Relaxed structures: C2221 Y3TaO7(110) on R-3m SnSb2Te4(0001)

2 cells of Y3TaO7(110) on 6 of SnSb2Te4(0001), with [001] along [10-10]; the film is strained by +1.2% and +1.1% in the plane and −0.8% along its normal. The learned potential PET-MAD placed the film on the substrate, for up to three pairs of terminations. DFT then relaxed up to 6 Å on each side of the interface, with the rest of the substrate held and the rest of the film rigid, and the same atoms of each slab alone.

The interface (84 O, 24 Sb, 12 Sn, 12 Ta, 48 Te and 36 Y atoms), relaxed in r2SCAN+rVV10:
216
Lattice="0 7.5049 0 -12.9988 0 0 0 0 60.48" pbc="T T F"
Te -10.831 1.255 7.701
Te -6.498 1.255 7.701
Te -2.165 1.255 7.701
Te -12.997 5.007 7.701
Te -8.664 5.007 7.701
Te -4.331 5.007 7.701
Sb -12.995 0.007 9.366
Sb -8.662 0.007 9.366
Sb -4.329 0.007 9.366
Sb -10.828 3.759 9.366
Sb -6.495 3.759 9.366
Sb -2.162 3.759 9.366
Te -8.668 2.504 11.349
Te -4.335 2.504 11.349
Te -0.002 2.504 11.349
Te -10.834 6.256 11.349
Te -6.501 6.256 11.349
Te -2.168 6.256 11.349
Sn -10.832 1.251 13.222
Sn -6.499 1.251 13.222
Sn -2.167 1.251 13.222
Sn -8.666 5.003 13.222
Sn -4.333 5.003 13.222
Sn 0 5.003 13.222
Te -8.666 0 15.103
Te -4.333 0 15.103
Te 0 0 15.103
Te -10.832 3.752 15.103
Te -6.499 3.752 15.103
Te -2.167 3.752 15.103
Sb -8.666 2.502 17.078
Sb -4.333 2.502 17.078
Sb 0 2.502 17.078
Sb -10.832 6.254 17.078
Sb -6.499 6.254 17.078
Sb -2.167 6.254 17.078
Te -10.832 1.251 18.736
Te -6.499 1.251 18.736
Te -2.167 1.251 18.736
Te -8.666 5.003 18.736
Te -4.333 5.003 18.736
Te 0 5.003 18.736
Te -8.666 0 21.812
Te -4.333 0 21.812
Te 0 0 21.812
Te -10.832 3.752 21.812
Te -6.499 3.752 21.812
Te -2.167 3.752 21.812
Sb -8.666 2.502 23.47
Sb -4.333 2.502 23.47
Sb 0 2.502 23.47
Sb -10.832 6.254 23.47
Sb -6.499 6.254 23.47
Sb -2.167 6.254 23.47
Te -10.832 1.251 25.445
Te -6.499 1.251 25.445
Te -2.167 1.251 25.445
Te -8.666 5.003 25.445
Te -4.333 5.003 25.445
Te 0 5.003 25.445
Sn -8.666 0 27.326
Sn -4.333 0 27.326
Sn 0 0 27.326
Sn -10.832 3.752 27.326
Sn -6.499 3.752 27.326
Sn -2.167 3.752 27.326
Te -10.885 6.273 29.133
Te -6.452 6.255 29.148
Te -8.686 2.453 29.168
Te -2.181 6.255 29.226
Te -4.268 2.505 29.309
Te -0.025 2.5 29.308
Sb -8.666 4.92 31.051
Sb -6.579 1.234 31.234
Sb -2.165 1.405 31.215
Sb -12.958 5.019 31.236
Sb -4.357 5.072 31.151
Sb -10.792 1.209 31.258
Te -10.716 3.768 32.77
Te -6.65 3.763 32.753
Te -2.167 3.822 32.828
Te -8.633 7.408 32.827
Te -4.461 0.063 32.975
Te -12.826 7.474 33.074
O -12.217 3.71 35.224
O -5.602 3.707 35.244
O -8.961 5.539 35.395
O -2.431 5.592 35.356
O -2.455 1.94 35.598
O -8.979 1.971 35.597
Y -11.139 5.548 35.87
Y -4.581 5.553 35.882
Y -7.718 3.759 36.105
Y -1.238 3.759 36.123
Y -1.613 0.003 36.344
Y -11.029 2.14 36.285
Y -4.489 2.11 36.293
Y -8.142 0.003 36.354
O -6.534 1.621 36.896
O -0.034 1.629 36.925
O -6.64 5.773 36.916
O -0.151 5.762 36.943
O -10.352 7.327 37.112
O -3.831 7.321 37.123
O -10.447 4.08 37.286
O -3.842 4.071 37.265
O -8.132 3.483 38.61
O -8.162 0.209 38.654
O -1.659 0.208 38.667
O -10.577 1.883 38.737
O -4.086 1.883 38.731
O -1.621 3.471 38.662
Y -6.576 1.801 39.079
Y -0.074 1.799 39.096
Ta -10.033 3.741 39.133
Ta -3.525 3.737 39.134
Y -6.986 5.615 39.094
Y -0.492 5.608 39.106
Ta -10.107 7.495 39.117
Ta -3.6 7.496 39.118
O -9.491 5.622 39.503
O -2.998 5.621 39.508
O -5.483 7.255 39.543
O -11.99 3.93 39.598
O -5.49 3.934 39.571
O -11.98 7.249 39.551
O -9.756 0.291 40.996
O -3.257 0.291 40.996
O -9.892 3.556 41.089
O -3.392 3.556 41.089
O -6.922 5.616 41.288
O -0.423 5.616 41.288
O -6.847 1.868 41.353
O -0.347 1.868 41.353
Y -9.048 5.672 41.909
Y -2.549 5.672 41.909
Y -12.111 3.74 41.957
Y -5.612 3.74 41.957
Y -8.916 1.919 42.323
Y -2.417 1.919 42.323
Y -12.352 7.493 42.278
Y -5.852 7.493 42.278
O -11.041 1.862 42.948
O -4.542 1.862 42.948
O -11.118 5.621 42.882
O -4.618 5.621 42.882
O -8.073 7.308 43.147
O -1.574 7.308 43.147
O -8.213 4.045 43.241
O -1.714 4.045 43.241
O -12.471 0.177 44.653
O -5.971 0.177 44.653
O -8.493 1.864 44.735
O -1.994 1.864 44.735
O -12.529 3.43 44.792
O -6.029 3.43 44.792
Y -10.966 1.813 45.133
Y -4.466 1.813 45.133
Ta -7.905 3.74 45.123
Ta -1.405 3.74 45.123
Y -11.371 5.566 45.129
Y -4.872 5.566 45.129
Ta -7.933 7.493 45.136
Ta -1.433 7.493 45.136
O -7.341 5.617 45.525
O -0.842 5.617 45.525
O -9.81 7.184 45.469
O -3.31 7.184 45.469
O -9.866 3.931 45.609
O -3.367 3.931 45.609
O -7.629 0.291 47.02
O -1.129 0.291 47.02
O -7.764 3.556 47.114
O -1.265 3.556 47.114
O -11.294 5.616 47.313
O -4.795 5.616 47.313
O -11.202 1.86 47.37
O -4.703 1.86 47.37
Y -9.983 3.74 47.927
Y -3.483 3.74 47.927
Y -6.906 5.725 47.97
Y -0.407 5.725 47.97
Y -6.782 1.864 48.372
Y -0.282 1.864 48.372
Y -10.302 7.478 48.373
Y -3.803 7.478 48.373
O -8.988 5.543 49.023
O -2.489 5.543 49.023
O -8.934 1.965 49.083
O -2.434 1.965 49.083
O -12.445 7.343 49.138
O -5.946 7.343 49.138
O -12.334 3.996 49.171
O -5.834 3.996 49.171
O -10.278 0.101 50.615
O -3.778 0.101 50.615
O -12.941 1.898 50.688
O -6.442 1.898 50.688
Ta -12.313 3.797 51.011
Ta -5.814 3.797 51.011
Y -8.844 1.767 51.193
Y -2.344 1.767 51.193
Y -9.256 5.6 51.194
Y -2.756 5.6 51.194
Ta -12.278 0.033 51.336
Ta -5.778 0.033 51.336
O -10.467 3.351 51.348
O -3.968 3.351 51.348
O -11.75 5.601 51.514
O -5.251 5.601 51.514
O -7.639 4.024 51.61
O -1.14 4.024 51.61
O -7.706 7.199 51.597
O -1.207 7.199 51.597
O -11.688 0.753 52.83
O -5.188 0.753 52.83

The strained slab of C2221 Y3TaO7(110) alone (84 O, 12 Ta and 36 Y atoms), relaxed in r2SCAN+rVV10:
132
Lattice="0 7.5049 0 -12.9988 0 0 0 0 30.72" pbc="T T F"
O -12.156 3.713 6.546
O -5.657 3.713 6.546
O -8.949 5.575 6.712
O -2.45 5.575 6.712
O -8.973 1.939 6.93
O -2.474 1.939 6.93
Y -11.091 5.501 7.241
Y -4.592 5.501 7.241
Y -7.709 3.771 7.388
Y -1.21 3.771 7.387
Y -11.008 2.153 7.638
Y -4.508 2.153 7.638
Y -8.159 7.499 7.723
Y -1.659 7.499 7.723
O -6.526 1.602 8.245
O -0.026 1.601 8.245
O -6.648 5.754 8.273
O -0.149 5.754 8.273
O -10.353 7.312 8.475
O -3.854 7.312 8.475
O -10.399 4.065 8.639
O -3.9 4.065 8.639
O -8.167 0.199 10.016
O -1.667 0.199 10.016
O -8.131 3.462 10
O -1.631 3.461 10
O -10.585 1.873 10.093
O -4.086 1.873 10.093
Y -6.577 1.79 10.433
Y -0.077 1.79 10.433
Ta -10.021 3.723 10.501
Ta -3.522 3.723 10.501
Y -6.989 5.592 10.45
Y -0.49 5.592 10.45
Ta -10.113 7.484 10.476
Ta -3.613 7.484 10.476
O -11.991 3.919 10.943
O -5.492 3.919 10.943
O -9.498 5.61 10.863
O -2.999 5.61 10.863
O -11.988 7.24 10.905
O -5.488 7.24 10.905
O -9.758 0.28 12.353
O -3.259 0.28 12.353
O -9.894 3.544 12.446
O -3.395 3.544 12.446
O -6.925 5.604 12.645
O -0.425 5.604 12.645
O -6.849 1.856 12.71
O -0.349 1.856 12.71
Y -12.113 3.728 13.314
Y -5.614 3.728 13.314
Y -9.05 5.66 13.267
Y -2.551 5.66 13.267
Y -12.354 7.481 13.635
Y -5.855 7.481 13.635
Y -8.918 1.907 13.681
Y -2.419 1.907 13.681
O -11.12 5.609 14.24
O -4.62 5.609 14.24
O -11.043 1.85 14.305
O -4.544 1.85 14.305
O -8.075 7.296 14.504
O -1.576 7.296 14.504
O -8.216 4.033 14.598
O -1.716 4.033 14.598
O -12.473 0.165 16.01
O -5.973 0.165 16.01
O -8.495 1.853 16.092
O -1.996 1.853 16.092
O -12.531 3.418 16.149
O -6.031 3.418 16.149
Y -10.968 1.801 16.49
Y -4.468 1.801 16.49
Ta -7.907 3.728 16.48
Ta -1.407 3.728 16.48
Y -11.373 5.554 16.485
Y -4.874 5.554 16.485
Ta -7.935 7.481 16.493
Ta -1.435 7.481 16.493
O -9.812 7.172 16.826
O -3.312 7.172 16.826
O -7.343 5.605 16.882
O -0.844 5.605 16.882
O -9.868 3.919 16.967
O -3.369 3.919 16.967
O -7.631 0.28 18.378
O -1.132 0.28 18.378
O -7.767 3.544 18.471
O -1.267 3.544 18.471
O -11.204 1.848 18.727
O -4.705 1.848 18.727
O -11.297 5.604 18.67
O -4.797 5.604 18.67
Y -9.985 3.728 19.284
Y -3.486 3.728 19.284
Y -6.909 5.713 19.327
Y -0.409 5.713 19.327
Y -6.784 1.852 19.73
Y -0.284 1.852 19.73
Y -10.304 7.466 19.73
Y -3.805 7.466 19.73
O -8.936 1.953 20.44
O -2.436 1.953 20.44
O -8.991 5.531 20.38
O -2.491 5.531 20.38
O -12.336 3.984 20.528
O -5.837 3.984 20.528
O -12.447 7.331 20.495
O -5.948 7.331 20.495
O -10.28 0.089 21.972
O -3.78 0.089 21.972
O -12.944 1.886 22.045
O -6.444 1.886 22.045
Ta -12.315 3.785 22.368
Ta -5.816 3.785 22.368
Y -8.846 1.755 22.55
Y -2.347 1.755 22.55
Y -9.258 5.588 22.551
Y -2.759 5.588 22.551
Ta -12.28 0.021 22.693
Ta -5.781 0.021 22.693
O -10.469 3.339 22.705
O -3.97 3.339 22.705
O -11.753 5.589 22.871
O -5.253 5.589 22.871
O -7.642 4.012 22.967
O -1.142 4.012 22.967
O -7.708 7.187 22.954
O -1.209 7.187 22.954
O -11.69 0.741 24.187
O -5.19 0.741 24.187

The strained slab of C2221 Y3TaO7(110) alone (84 O, 12 Ta and 36 Y atoms), relaxed in r2SCAN+rVV10:
132
Lattice="0 7.5049 0 -12.9988 0 0 0 0 30.72" pbc="T T F"
O -11.627 2.376 6.537
O -5.128 2.377 6.537
O -9.108 1.329 7.785
O -2.608 1.329 7.785
O -9.176 5.662 7.775
O -2.676 5.662 7.775
O -11.56 7.239 7.87
O -5.06 7.239 7.87
Ta -11.039 1.67 8.041
Ta -4.54 1.67 8.04
O -12.858 4.997 8.046
O -6.359 4.998 8.047
Y -7.978 3.406 8.179
Y -1.479 3.406 8.179
Y -7.554 7.238 8.178
Y -1.055 7.239 8.178
Ta -11.002 5.434 8.365
Ta -4.503 5.434 8.365
O -10.382 3.536 8.684
O -3.883 3.536 8.684
O -6.539 1.742 8.757
O -0.04 1.742 8.757
O -10.874 1.479 10.226
O -4.375 1.479 10.226
O -10.979 5.638 10.206
O -4.48 5.638 10.206
O -7.89 3.601 10.289
O -1.391 3.601 10.289
O -7.83 7.182 10.348
O -1.33 7.182 10.348
Y -6.518 1.612 11.005
Y -0.018 1.612 11.005
Y -10.04 3.506 10.999
Y -3.54 3.506 10.999
Y -6.84 5.38 11.445
Y -0.341 5.38 11.445
Y -9.908 7.368 11.405
Y -3.409 7.368 11.405
O -12.116 3.501 11.994
O -5.617 3.501 11.994
O -12.019 7.272 12.061
O -5.52 7.272 12.061
O -9.195 1.928 12.346
O -2.696 1.928 12.346
O -9.055 5.191 12.252
O -2.556 5.191 12.252
O -6.953 5.565 13.758
O -0.454 5.565 13.758
O -9.475 7.253 13.841
O -2.976 7.253 13.841
O -7.011 1.313 13.897
O -0.512 1.313 13.897
Ta -8.887 1.624 14.228
Ta -2.387 1.624 14.228
Y -12.353 3.449 14.234
Y -5.854 3.449 14.234
Ta -8.915 5.376 14.242
Ta -2.415 5.376 14.242
Y -11.948 7.201 14.238
Y -5.448 7.201 14.238
O -8.323 3.5 14.631
O -1.824 3.5 14.631
O -10.792 5.067 14.574
O -4.292 5.067 14.574
O -10.848 1.814 14.715
O -4.349 1.814 14.715
O -8.611 5.68 16.126
O -2.112 5.68 16.126
O -8.747 1.439 16.219
O -2.247 1.439 16.219
O -12.277 3.5 16.418
O -5.777 3.5 16.418
O -12.201 7.256 16.483
O -5.701 7.256 16.483
Y -7.903 3.555 17.04
Y -1.403 3.555 17.04
Y -10.966 1.623 17.088
Y -4.467 1.623 17.088
Y -11.207 5.376 17.408
Y -4.707 5.376 17.408
Y -7.771 7.307 17.454
Y -1.272 7.307 17.454
O -9.973 3.504 18.013
O -3.473 3.504 18.013
O -9.896 7.25 18.078
O -3.397 7.25 18.078
O -6.928 5.191 18.277
O -0.429 5.191 18.277
O -7.068 1.928 18.371
O -0.569 1.928 18.371
O -11.331 1.391 19.809
O -4.831 1.391 19.809
O -11.331 5.57 19.772
O -4.832 5.57 19.772
O -7.326 7.258 19.85
O -0.826 7.258 19.85
Ta -6.706 1.632 20.248
Ta -0.206 1.632 20.248
Ta -6.802 5.374 20.225
Ta -0.302 5.374 20.225
Y -10.234 3.443 20.296
Y -3.735 3.443 20.296
Y -9.837 7.243 20.277
Y -3.338 7.243 20.277
O -12.728 3.522 20.626
O -6.229 3.522 20.626
O -8.65 1.846 20.709
O -2.15 1.846 20.709
O -8.691 5.119 20.72
O -2.192 5.119 20.72
O -12.923 5.704 22.089
O -6.424 5.704 22.089
O -12.962 1.457 22.249
O -6.462 1.457 22.249
O -10.279 3.269 22.482
O -3.78 3.269 22.482
O -10.171 7.407 22.456
O -3.671 7.407 22.456
Y -8.655 1.637 23.011
Y -2.155 1.637 23.011
Y -12.305 3.796 23.096
Y -5.806 3.796 23.096
Y -9.11 5.411 23.345
Y -2.61 5.411 23.345
Y -12.23 7.146 23.485
Y -5.731 7.146 23.485
O -7.841 3.582 23.819
O -1.341 3.582 23.819
O -7.866 7.227 24.025
O -1.367 7.227 24.025
O -11.162 5.359 24.187
O -4.663 5.359 24.187
